Relaxed structures from a DFT study of these cases:
- an O dangling bond (backed by two Al) with added H near the interface of amorphous Al2O3 on monolayer MoS2
- an O dangling bond (backed by two Al) near the interface of amorphous Al2O3 on monolayer MoS2

They can include metastable forms and reference structures, such as a clean host or a free molecule. Learned potentials proposed many of the starting structures, and made any amorphous part.

A periodic cell (Al60H7Mo16O94S32, charge +1), relaxed in r2SCAN+rVV10:
209
Lattice="12.6898 0 0 0 10.9897 0 0 0 19.6064" pbc="T T T"
S 0.281 1.629 1.542
S 3.485 1.629 1.476
S 6.649 1.631 1.469
S 9.822 1.624 1.477
S 1.884 4.37 1.507
S 5.06 4.374 1.472
S 8.232 4.374 1.469
S 11.416 4.367 1.472
S 0.31 7.115 1.452
S 3.484 7.115 1.47
S 6.648 7.121 1.473
S 9.818 7.127 1.464
S 1.903 9.867 1.475
S 5.066 9.869 1.476
S 8.235 9.872 1.469
S 11.394 9.876 1.466
Mo 1.897 0.71 3.03
Mo 5.066 0.714 3.028
Mo 8.23 0.712 3.025
Mo 11.398 0.697 3.045
Mo 3.481 3.458 3.039
Mo 6.647 3.461 3.028
Mo 9.822 3.463 3.026
Mo 1.893 6.208 3.025
Mo 5.065 6.202 3.029
Mo 8.234 6.206 3.021
Mo 11.41 6.207 3.012
Mo 3.487 8.943 3.026
Mo 0.292 8.951 3
Mo 6.654 8.954 3.027
Mo 9.821 8.959 3.025
Mo 0.299 3.47 3.069
S 1.88 9.846 4.541
S 0.306 1.62 4.601
S 3.488 1.62 4.578
S 6.649 1.63 4.584
S 9.813 1.631 4.579
S 1.901 4.389 4.599
S 5.069 4.373 4.591
S 8.234 4.377 4.58
S 11.393 4.397 4.572
S 0.303 7.127 4.564
S 3.482 7.116 4.586
S 6.653 7.122 4.584
S 9.827 7.125 4.567
S 5.067 9.87 4.582
S 8.237 9.872 4.583
S 11.409 9.852 4.584
H 1.97 10.574 6.584
H 8.412 6.94 6.79
H 9.216 2.229 7.187
H 3.314 2.344 7.284
O 2.335 2.641 7.306
O 11.435 3.56 7.313
O 2.371 10.888 7.408
O 11.695 6.622 7.69
O 8.578 6.901 7.742
O 10.61 9.182 7.672
O 12.435 0.655 7.811
O 4.788 2.041 7.763
O 0.821 8.918 7.85
O 9.577 1.723 7.921
O 6.698 4.57 8.025
O 1.124 5.366 8.05
O 3.9 4.79 8.111
Al 12.051 4.938 8.121
Al 1.444 1.308 8.175
Al 11.422 2.099 8.242
Al 10.282 7.583 8.22
Al 12.076 9.904 8.223
Al 0.843 7.17 8.309
O 2.791 7.584 8.317
Al 5.3 3.612 8.411
Al 2.231 4.049 8.457
Al 2.61 9.388 8.479
O 4.615 9.893 8.451
Al 7.179 6.084 8.646
O 5.672 7.141 8.606
Al 5.226 0.619 8.702
Al 4.011 6.417 8.781
O 6.893 1.087 9.127
O 0.56 2.762 9.107
Al 8.605 1.432 9.406
Al 5.601 8.733 9.403
O 2.42 1.108 9.642
O 11.608 4.883 9.857
O 10.151 7.286 9.928
O 10.983 1.972 9.998
O 0.295 7.343 10.005
O 12.09 9.937 10.011
O 9.431 0.075 10.182
O 5.287 3.383 10.202
O 2.645 3.752 10.152
O 2.228 9.671 10.241
O 7.656 6.216 10.347
O 6.968 9.355 10.274
O 4.917 0.557 10.511
O 3.746 6.163 10.534
Al 1.611 2.367 10.627
O 8.069 2.595 10.656
Al 11.27 0.309 10.837
Al 11.748 3.379 10.758
Al 11.578 6.467 10.785
Al 6.255 1.929 10.883
O 4.719 8.57 10.921
Al 0.65 8.868 10.928
Al 3.184 0.173 10.969
Al 4.019 4.446 11.117
Al 8.309 10.129 11.126
O 0.257 0.915 11.378
Al 8.981 7.205 11.366
Al 3.492 7.551 11.665
O 0.507 3.251 11.818
Al 6.874 5.64 11.813
Al 5.685 9.964 11.778
O 9.239 8.882 11.918
O 7.109 0.196 12.017
O 2.652 1.682 12.134
Al 8.859 3.154 12.101
O 10.56 3.606 12.078
O 10.284 6.279 12.128
O 1.831 7.946 12.147
O 5.356 4.97 12.292
O 12.613 5.721 12.255
O 12.117 8.436 12.319
O 3.964 10.372 12.443
O 10.711 10.87 12.519
O 5.923 2.291 12.646
O 2.912 4.386 12.641
O 7.738 4.348 12.722
O 7.765 6.832 12.778
Al 0.814 1.537 12.934
Al 1.04 4.441 13.099
Al 10.975 5.007 13.144
Al 0.53 7.185 13.149
Al 10.658 9.161 13.138
O 8.866 1.826 13.226
O 6.252 9.045 13.225
O 4.074 7.134 13.35
Al 7.138 1.252 13.648
Al 3.25 2.711 13.62
Al 10.361 1.072 13.743
Al 6.125 3.827 13.708
O 1.455 0.035 13.805
Al 3.192 10.82 13.902
Al 3.429 5.599 14.038
O 12.046 1.569 14.088
O 1.516 2.871 14.127
O 1.611 5.888 14.144
Al 8.124 5.767 14.154
Al 4.965 8.402 14.214
O 12.22 4.369 14.319
O 9.665 4.864 14.351
O 4.377 3.891 14.492
O 9.497 8.621 14.524
O 3.779 1.301 14.677
O 12.158 7.162 14.667
O 6.574 5.263 14.847
Al 7.595 9.119 14.828
O 7.043 10.89 14.832
O 6.917 2.623 14.851
O 11.74 9.747 14.855
O 3.703 9.498 14.972
Al 0.288 10.952 15.119
O 9.792 0.438 15.234
Al 12.628 2.843 15.402
O 6.09 8.245 15.54
Al 0.09 5.662 15.683
O 3.682 5.863 15.848
O 8.461 6.604 15.777
Al 10.129 7.169 15.793
Al 12.581 8.378 16.008
Al 9.958 4.361 16.063
O 10.846 2.833 16.232
O 1.168 9.643 16.199
Al 10.108 9.859 16.184
O 0.579 1.315 16.251
Al 4.49 4.335 16.256
Al 4.117 1.438 16.434
O 11.04 5.706 16.415
O 0.721 4.134 16.487
Al 2.895 9.536 16.547
O 8.301 9.627 16.509
Al 7.086 2.763 16.619
Al 7.134 5.525 16.642
O 1.015 7.01 16.634
Al 7.129 0.032 16.694
Al 9.937 1.381 16.746
O 3.414 3.028 16.839
O 8.386 4.154 16.815
O 10.956 8.355 16.796
O 5.78 1.314 16.901
O 5.961 4.093 17.094
Al 2.679 6.624 17.143
O 3.042 0.209 17.242
O 8.219 1.454 17.183
Al 5.608 8.096 17.227
O 3.679 8.153 17.355
O 10.745 0.025 17.465
Al 2.022 3.837 17.616
Al 1.367 0.786 17.716
O 6.353 6.665 17.735
O 5.996 9.803 17.74
O 2.645 5.304 18.255
H 5.385 10.285 18.308
H 12.183 10.773 18.431
O 1.577 2.389 18.579
O 0.422 10.822 18.782
H 0.912 2.43 19.284

A periodic cell (Al60H7Mo16O94S32, charge -1), relaxed in HSE06+D3(BJ):
209
Lattice="12.6898 0 0 0 10.9897 0 0 0 19.6064" pbc="T T T"
S 3.49 1.78 1.505
S 6.654 1.781 1.499
S 9.826 1.778 1.507
S 1.883 4.519 1.53
S 5.062 4.524 1.503
S 8.239 4.526 1.499
S 11.421 4.522 1.504
S 0.314 7.271 1.486
S 3.486 7.267 1.503
S 6.651 7.272 1.507
S 9.822 7.281 1.498
S 1.911 10.014 1.505
S 5.07 10.016 1.505
S 8.24 10.02 1.502
S 11.396 10.022 1.501
S 0.286 1.791 1.562
Mo 1.902 0.864 3.039
Mo 5.072 0.862 3.039
Mo 8.235 0.862 3.038
Mo 6.652 3.61 3.041
Mo 9.828 3.618 3.042
Mo 1.897 6.36 3.04
Mo 5.067 6.351 3.046
Mo 8.24 6.356 3.037
Mo 11.416 6.362 3.028
Mo 0.298 9.103 3.021
Mo 3.491 9.095 3.045
Mo 6.659 9.104 3.045
Mo 9.826 9.11 3.047
Mo 11.402 0.852 3.054
Mo 0.303 3.623 3.08
Mo 3.482 3.608 3.05
S 1.883 10.006 4.54
S 0.309 1.772 4.593
S 3.49 1.769 4.571
S 6.653 1.779 4.579
S 9.816 1.785 4.576
S 1.902 4.538 4.597
S 5.069 4.52 4.586
S 8.24 4.526 4.579
S 11.399 4.555 4.578
S 0.307 7.278 4.567
S 3.481 7.266 4.585
S 6.657 7.27 4.581
S 9.831 7.273 4.57
S 5.072 10.022 4.582
S 8.24 10.024 4.585
S 11.416 10.012 4.582
H 2.03 10.586 6.582
H 8.426 6.908 6.786
H 9.179 1.961 7.091
H 3.282 2.311 7.316
O 11.441 3.502 7.335
O 2.315 2.606 7.355
O 2.349 10.857 7.453
O 11.704 6.563 7.707
O 8.579 6.862 7.736
O 10.62 9.121 7.67
O 12.425 0.617 7.836
O 4.785 2.017 7.786
O 9.558 1.631 7.906
O 0.812 8.868 7.871
O 6.678 4.552 8.036
O 3.897 4.763 8.131
Al 12.058 4.877 8.13
O 1.125 5.321 8.072
Al 1.419 1.276 8.216
Al 11.372 2.035 8.218
Al 10.293 7.537 8.216
Al 12.062 9.854 8.234
Al 0.824 7.12 8.316
O 2.785 7.548 8.329
Al 5.296 3.583 8.424
O 4.623 9.873 8.442
Al 2.238 4.02 8.485
Al 2.571 9.346 8.487
Al 7.174 6.06 8.637
O 5.667 7.118 8.606
Al 5.22 0.592 8.708
Al 4.01 6.39 8.788
O 6.891 1.05 9.133
O 0.552 2.732 9.171
Al 8.61 1.376 9.411
Al 5.588 8.712 9.394
O 2.418 1.079 9.662
O 11.618 4.825 9.86
O 10.154 7.223 9.92
O 10.953 1.916 9.97
O 0.29 7.294 10.01
O 12.088 9.892 10.014
O 9.423 0.021 10.185
O 5.299 3.351 10.209
O 2.661 3.719 10.166
O 2.217 9.634 10.244
O 7.653 6.186 10.334
O 6.954 9.325 10.269
O 4.916 0.518 10.513
O 3.751 6.133 10.538
O 8.081 2.554 10.639
Al 1.634 2.337 10.651
Al 11.802 3.293 10.715
Al 11.29 0.269 10.833
Al 11.578 6.403 10.772
Al 6.269 1.893 10.873
O 4.703 8.547 10.902
Al 0.634 8.827 10.916
Al 3.18 0.128 10.961
Al 4.035 4.414 11.114
Al 8.304 10.081 11.123
O 0.243 0.907 11.381
Al 8.994 7.157 11.359
Al 3.483 7.531 11.649
O 0.531 3.231 11.829
Al 6.889 5.598 11.797
Al 5.686 9.937 11.757
O 9.243 8.835 11.901
O 7.113 0.166 11.998
O 10.589 3.541 12.04
O 2.662 1.648 12.142
Al 8.884 3.109 12.075
O 10.292 6.219 12.109
O 1.823 7.909 12.129
O 12.617 5.681 12.242
O 5.367 4.945 12.282
O 12.116 8.397 12.309
O 3.957 10.334 12.43
O 10.713 10.828 12.504
O 5.937 2.256 12.626
O 2.926 4.353 12.633
O 7.75 4.298 12.681
O 7.787 6.778 12.754
Al 0.802 1.524 12.923
Al 1.048 4.414 13.092
Al 10.99 4.942 13.105
Al 0.525 7.144 13.121
Al 10.667 9.128 13.131
O 8.876 1.788 13.199
O 6.257 9.013 13.184
O 4.07 7.118 13.326
Al 7.148 1.225 13.626
Al 3.244 2.687 13.615
Al 10.363 1.03 13.724
Al 6.135 3.789 13.682
O 1.453 0.023 13.788
Al 3.185 10.813 13.877
Al 3.442 5.572 14.002
O 12.042 1.544 14.072
O 1.518 2.848 14.12
Al 8.146 5.71 14.116
O 1.621 5.861 14.11
Al 4.966 8.4 14.166
O 12.226 4.338 14.3
O 9.673 4.791 14.305
O 4.387 3.858 14.468
O 9.499 8.573 14.489
O 12.162 7.126 14.636
O 3.781 1.28 14.657
O 6.927 2.595 14.815
O 6.592 5.222 14.8
Al 7.581 9.118 14.78
O 11.761 9.704 14.809
O 7.021 10.876 14.8
O 3.701 9.486 14.935
Al 0.285 10.924 15.094
O 9.806 0.393 15.2
Al 12.619 2.812 15.385
O 6.086 8.232 15.491
Al 0.078 5.632 15.656
O 8.481 6.542 15.729
Al 10.125 7.155 15.74
O 3.69 5.833 15.799
Al 9.953 4.33 16.025
Al 12.578 8.351 15.961
O 0.578 1.287 16.22
O 10.842 2.803 16.206
Al 4.483 4.306 16.229
O 1.171 9.606 16.157
Al 10.101 9.848 16.195
Al 4.118 1.408 16.412
O 11.03 5.681 16.367
O 0.711 4.106 16.463
Al 2.894 9.515 16.507
O 8.294 9.595 16.458
Al 7.132 0.009 16.639
Al 7.088 2.73 16.576
Al 7.134 5.486 16.589
O 1.011 6.977 16.592
Al 9.948 1.331 16.713
O 3.412 2.998 16.802
O 8.383 4.12 16.777
O 10.957 8.326 16.751
O 5.78 1.288 16.87
O 5.961 4.058 17.043
O 8.219 1.425 17.127
Al 2.679 6.594 17.084
O 3.03 0.184 17.201
Al 5.61 8.062 17.171
O 3.674 8.121 17.293
O 10.716 10.978 17.468
Al 2.019 3.806 17.583
Al 1.356 0.764 17.692
O 6.343 6.626 17.659
O 5.994 9.761 17.692
O 2.662 5.272 18.182
H 5.467 10.201 18.361
H 12.166 10.771 18.39
O 1.584 2.363 18.543
O 0.404 10.813 18.738
H 0.988 2.384 19.307

A periodic cell (Al60H7Mo16O94S32, net moment 1 μB), relaxed in HSE06+D3(BJ):
209
Lattice="12.6898 0 0 0 10.9897 0 0 0 19.6064" pbc="T T T"
S 0.523 1.678 1.64
S 3.718 1.669 1.576
S 6.885 1.67 1.578
S 10.057 1.667 1.581
S 2.123 4.409 1.599
S 5.297 4.412 1.579
S 8.471 4.415 1.574
S 11.655 4.414 1.572
S 0.549 7.161 1.555
S 3.724 7.155 1.573
S 6.884 7.159 1.583
S 10.051 7.171 1.57
S 2.148 9.901 1.578
S 5.304 9.908 1.578
S 8.472 9.91 1.577
S 11.623 9.908 1.584
Mo 2.136 0.75 3.114
Mo 11.634 0.742 3.127
Mo 5.3 0.752 3.116
Mo 8.468 0.751 3.115
Mo 0.539 3.516 3.146
Mo 3.714 3.496 3.124
Mo 6.886 3.5 3.118
Mo 10.064 3.508 3.113
Mo 2.132 6.25 3.109
Mo 5.3 6.238 3.121
Mo 8.475 6.244 3.112
Mo 11.649 6.254 3.095
Mo 0.535 8.99 3.093
Mo 3.727 8.981 3.117
Mo 6.892 8.996 3.118
Mo 10.054 8.996 3.123
S 3.716 1.659 4.648
S 10.054 1.676 4.646
S 11.639 4.45 4.64
S 0.541 7.166 4.638
S 10.066 7.16 4.643
S 2.12 9.887 4.612
S 0.539 1.662 4.662
S 6.885 1.669 4.656
S 2.135 4.432 4.665
S 5.3 4.408 4.66
S 8.477 4.414 4.655
S 3.714 7.154 4.657
S 6.89 7.161 4.652
S 5.304 9.911 4.655
S 8.472 9.913 4.662
S 11.65 9.899 4.654
H 1.942 10.65 6.596
H 8.265 7.022 6.774
H 8.958 2.014 7.056
H 3.174 2.322 7.337
O 11.363 3.505 7.329
O 2.21 2.628 7.379
O 2.212 10.905 7.486
O 11.634 6.56 7.691
O 8.475 6.898 7.708
O 10.524 9.126 7.67
O 12.293 0.645 7.848
O 9.377 1.666 7.844
O 4.68 2.048 7.8
O 0.711 8.887 7.878
O 6.598 4.567 8.011
Al 11.169 2.02 8.137
O 3.819 4.794 8.122
Al 11.992 4.873 8.126
O 1.052 5.338 8.075
Al 1.287 1.321 8.25
Al 10.208 7.525 8.171
Al 11.96 9.867 8.23
Al 0.734 7.135 8.307
O 2.687 7.578 8.333
Al 5.213 3.613 8.416
O 4.489 9.911 8.434
Al 2.172 4.051 8.49
Al 2.46 9.378 8.485
Al 7.076 6.083 8.6
O 5.567 7.142 8.587
Al 5.112 0.622 8.711
Al 3.912 6.417 8.781
O 6.782 1.1 9.143
O 0.488 2.779 9.231
Al 8.502 1.431 9.393
Al 5.454 8.736 9.363
O 2.315 1.102 9.684
O 10.825 1.938 9.897
O 11.559 4.805 9.856
O 10.08 7.164 9.867
O 0.196 7.305 10.013
O 11.986 9.911 10.019
O 9.318 0.058 10.133
O 5.235 3.405 10.209
O 2.622 3.767 10.172
O 6.811 9.385 10.211
O 7.558 6.192 10.3
O 2.11 9.65 10.254
O 4.818 0.548 10.518
O 3.665 6.173 10.54
O 8.001 2.594 10.635
Al 1.61 2.404 10.665
Al 11.788 3.241 10.663
Al 11.499 6.372 10.736
Al 11.177 0.31 10.785
Al 6.185 1.937 10.862
O 4.593 8.582 10.887
Al 0.53 8.839 10.913
Al 3.085 0.14 10.957
Al 8.171 10.118 11.027
Al 3.98 4.468 11.12
Al 8.909 7.117 11.27
O 0.08 0.987 11.383
Al 3.368 7.575 11.64
O 9.12 8.826 11.713
Al 5.586 9.983 11.717
O 0.493 3.271 11.842
Al 6.823 5.618 11.785
O 7.032 0.203 11.968
O 10.556 3.514 12.021
O 2.583 1.679 12.148
Al 8.836 3.129 12.057
O 10.208 6.214 12.085
O 1.702 7.932 12.148
O 5.306 4.985 12.294
O 12.533 5.705 12.258
O 11.996 8.43 12.331
O 3.868 10.352 12.423
O 10.598 10.847 12.463
O 5.866 2.305 12.62
O 7.713 4.332 12.67
O 2.852 4.404 12.654
O 7.736 6.808 12.716
Al 0.729 1.561 12.909
Al 10.442 9.127 12.901
Al 0.983 4.443 13.104
Al 10.944 4.927 13.074
Al 0.395 7.176 13.139
O 6.181 9.06 13.148
O 8.816 1.811 13.198
O 3.973 7.16 13.316
Al 7.073 1.276 13.596
Al 3.188 2.728 13.62
Al 10.321 1.061 13.687
Al 6.083 3.84 13.684
O 1.389 0.048 13.775
Al 3.125 10.85 13.873
Al 3.359 5.621 14.011
O 11.992 1.557 14.079
O 1.463 2.864 14.14
Al 8.139 5.745 14.073
O 1.515 5.902 14.147
Al 4.891 8.436 14.136
O 12.173 4.342 14.308
O 9.656 4.797 14.306
O 9.354 8.836 14.332
O 4.336 3.904 14.473
O 3.728 1.319 14.646
O 12.003 7.126 14.692
Al 7.47 9.195 14.685
O 6.879 2.639 14.806
O 6.587 5.277 14.784
O 6.928 10.942 14.775
O 3.66 9.53 14.927
O 11.696 9.769 14.977
Al 0.267 10.94 15.107
O 9.809 0.458 15.213
Al 12.591 2.82 15.386
O 6.03 8.272 15.449
Al 0.072 5.623 15.66
O 8.534 6.592 15.666
O 3.62 5.876 15.798
Al 10.22 7.011 15.812
Al 9.979 9.759 15.894
Al 9.917 4.313 16.02
Al 12.516 8.392 16.003
O 10.799 2.798 16.227
Al 4.42 4.353 16.233
O 1.159 9.61 16.151
O 0.477 1.276 16.277
Al 4.076 1.455 16.395
O 8.232 9.662 16.401
O 0.693 4.101 16.465
O 11.045 5.588 16.462
Al 2.878 9.545 16.508
Al 7.045 0.036 16.613
Al 7.012 2.77 16.569
Al 7.113 5.524 16.554
O 0.944 7.004 16.6
Al 9.818 1.406 16.666
O 10.837 8.34 16.737
O 3.368 3.034 16.806
O 8.341 4.139 16.758
O 5.733 1.341 16.859
O 5.914 4.117 17.021
O 8.147 1.446 17.141
Al 2.624 6.636 17.098
Al 5.58 8.092 17.137
O 3.008 0.223 17.176
O 3.645 8.146 17.287
O 10.614 0.017 17.525
Al 1.983 3.833 17.611
O 6.356 6.68 17.618
Al 1.364 0.791 17.706
O 5.938 9.799 17.655
O 2.616 5.31 18.186
H 5.462 10.206 18.382
O 1.555 2.379 18.556
H 12.345 10.578 18.651
O 0.596 10.719 18.792
H 1.082 2.373 19.404

A periodic cell (Al60H7Mo16O94S32, charge +1), relaxed in HSE06+D3(BJ):
209
Lattice="12.6898 0 0 0 10.9897 0 0 0 19.6064" pbc="T T T"
S 3.427 1.663 1.501
S 6.589 1.666 1.492
S 9.764 1.659 1.5
S 1.827 4.402 1.531
S 5.001 4.408 1.495
S 8.175 4.407 1.494
S 11.357 4.398 1.5
S 0.25 7.143 1.482
S 3.421 7.147 1.497
S 6.588 7.154 1.494
S 9.762 7.158 1.49
S 1.84 9.901 1.5
S 5.006 9.903 1.499
S 8.177 9.907 1.491
S 11.339 9.91 1.488
S 0.229 1.664 1.554
Mo 1.836 0.743 3.031
Mo 5.006 0.748 3.03
Mo 8.171 0.748 3.025
Mo 11.343 0.732 3.042
Mo 3.422 3.491 3.041
Mo 6.587 3.496 3.029
Mo 9.762 3.495 3.031
Mo 1.833 6.238 3.032
Mo 5.004 6.236 3.03
Mo 8.173 6.24 3.021
Mo 11.351 6.236 3.02
Mo 0.232 8.983 3.004
Mo 3.424 8.977 3.029
Mo 6.594 8.988 3.026
Mo 9.764 8.993 3.024
Mo 0.24 3.5 3.071
S 0.242 7.16 4.547
S 9.766 7.159 4.545
S 1.819 9.881 4.524
S 0.247 1.651 4.578
S 3.429 1.653 4.556
S 6.59 1.665 4.563
S 9.756 1.66 4.558
S 1.843 4.417 4.58
S 5.01 4.409 4.569
S 8.173 4.412 4.559
S 11.336 4.423 4.559
S 3.423 7.15 4.566
S 6.593 7.157 4.561
S 5.009 9.903 4.56
S 8.178 9.905 4.56
S 11.35 9.887 4.561
H 1.896 10.503 6.644
H 8.429 6.941 6.811
H 3.356 2.328 7.306
H 9.297 2.388 7.311
O 2.38 2.615 7.306
O 11.466 3.543 7.321
O 2.38 10.847 7.401
O 10.652 9.142 7.643
O 11.72 6.59 7.697
O 12.47 0.632 7.818
O 4.827 2.029 7.768
O 8.597 6.886 7.756
O 0.842 8.891 7.854
O 9.614 1.752 7.954
O 6.703 4.572 8.026
O 3.915 4.773 8.131
Al 12.083 4.914 8.142
O 1.15 5.342 8.059
Al 1.485 1.284 8.183
Al 10.317 7.565 8.232
Al 12.092 9.876 8.238
Al 11.491 2.094 8.278
Al 0.867 7.146 8.327
O 2.812 7.565 8.323
Al 5.319 3.6 8.434
Al 2.245 4.014 8.48
Al 2.626 9.367 8.502
O 4.637 9.889 8.457
O 5.684 7.134 8.618
Al 5.246 0.614 8.728
Al 7.19 6.076 8.663
Al 4.025 6.398 8.803
O 6.915 1.081 9.143
O 0.608 2.739 9.081
Al 8.627 1.42 9.424
Al 5.609 8.726 9.418
O 2.46 1.092 9.642
O 11.632 4.86 9.869
O 10.17 7.262 9.931
O 11.052 1.957 10.028
O 0.311 7.322 10.01
O 12.107 9.911 10.011
O 9.457 0.071 10.187
O 5.309 3.365 10.213
O 2.659 3.726 10.168
O 2.245 9.651 10.248
O 6.978 9.352 10.279
O 7.67 6.203 10.356
O 4.938 0.541 10.524
O 3.757 6.147 10.547
Al 1.624 2.332 10.636
O 8.097 2.586 10.665
Al 11.755 3.379 10.802
Al 11.594 6.454 10.793
Al 11.34 0.294 10.851
Al 6.283 1.913 10.894
O 4.73 8.557 10.926
Al 0.663 8.853 10.927
Al 3.201 0.154 10.975
Al 4.034 4.426 11.121
Al 8.33 10.123 11.123
O 0.324 0.884 11.382
Al 9 7.192 11.377
Al 3.502 7.543 11.669
O 0.525 3.237 11.822
Al 6.895 5.627 11.822
Al 5.71 9.955 11.78
O 9.256 8.871 11.912
O 7.132 0.191 12.012
O 2.682 1.67 12.145
Al 8.87 3.137 12.118
O 10.564 3.601 12.095
O 10.306 6.27 12.127
O 1.84 7.928 12.141
O 5.375 4.96 12.289
O 12.625 5.699 12.251
O 12.129 8.411 12.307
O 3.98 10.357 12.444
O 10.745 10.854 12.514
O 5.954 2.28 12.645
O 2.928 4.374 12.643
O 7.751 4.333 12.727
O 7.792 6.81 12.777
Al 0.836 1.527 12.932
Al 1.054 4.427 13.095
Al 10.99 5.005 13.146
Al 0.54 7.164 13.133
Al 10.68 9.146 13.133
O 8.889 1.808 13.233
O 6.272 9.038 13.217
O 4.08 7.129 13.352
Al 7.156 1.248 13.647
Al 3.257 2.707 13.617
Al 10.382 1.048 13.737
Al 6.143 3.815 13.698
O 1.479 0.038 13.817
Al 3.211 10.831 13.893
Al 3.439 5.588 14.026
O 12.064 1.557 14.08
O 1.527 2.865 14.123
O 1.622 5.876 14.128
Al 8.138 5.753 14.152
Al 4.977 8.412 14.189
O 12.232 4.359 14.313
O 9.681 4.861 14.345
O 4.395 3.88 14.476
O 9.515 8.611 14.513
O 12.166 7.145 14.647
O 3.794 1.305 14.675
O 6.929 2.621 14.843
O 6.586 5.251 14.844
Al 7.586 9.138 14.798
O 11.784 9.721 14.826
O 7.04 10.902 14.824
O 3.711 9.501 14.958
Al 0.296 10.952 15.106
O 9.836 0.412 15.226
Al 12.634 2.837 15.387
O 6.095 8.243 15.516
Al 0.098 5.657 15.664
O 3.685 5.833 15.84
O 8.481 6.586 15.767
Al 10.142 7.167 15.76
Al 12.588 8.378 15.974
Al 9.971 4.359 16.052
O 0.578 1.311 16.242
O 10.855 2.826 16.223
Al 4.528 4.323 16.225
O 1.17 9.652 16.222
Al 10.103 9.851 16.193
Al 4.136 1.437 16.425
O 11.053 5.703 16.401
O 0.732 4.128 16.471
Al 2.901 9.532 16.523
O 8.302 9.62 16.486
Al 7.108 2.762 16.6
Al 7.152 5.522 16.629
O 1.027 7.01 16.602
Al 7.147 0.034 16.659
Al 9.959 1.361 16.727
O 3.445 3.032 16.834
O 8.403 4.152 16.812
O 10.969 8.347 16.772
O 5.793 1.308 16.903
O 5.983 4.087 17.089
Al 2.683 6.614 17.117
O 3.053 0.205 17.233
O 8.236 1.452 17.156
Al 5.624 8.091 17.195
O 3.684 8.145 17.329
O 10.73 0.01 17.487
Al 2.042 3.839 17.583
Al 1.373 0.775 17.693
O 6.364 6.664 17.718
O 6.01 9.793 17.729
H 5.363 10.292 18.23
O 2.619 5.311 18.251
H 12.173 10.819 18.429
O 1.595 2.391 18.561
O 0.402 10.89 18.803
H 0.874 2.446 19.197
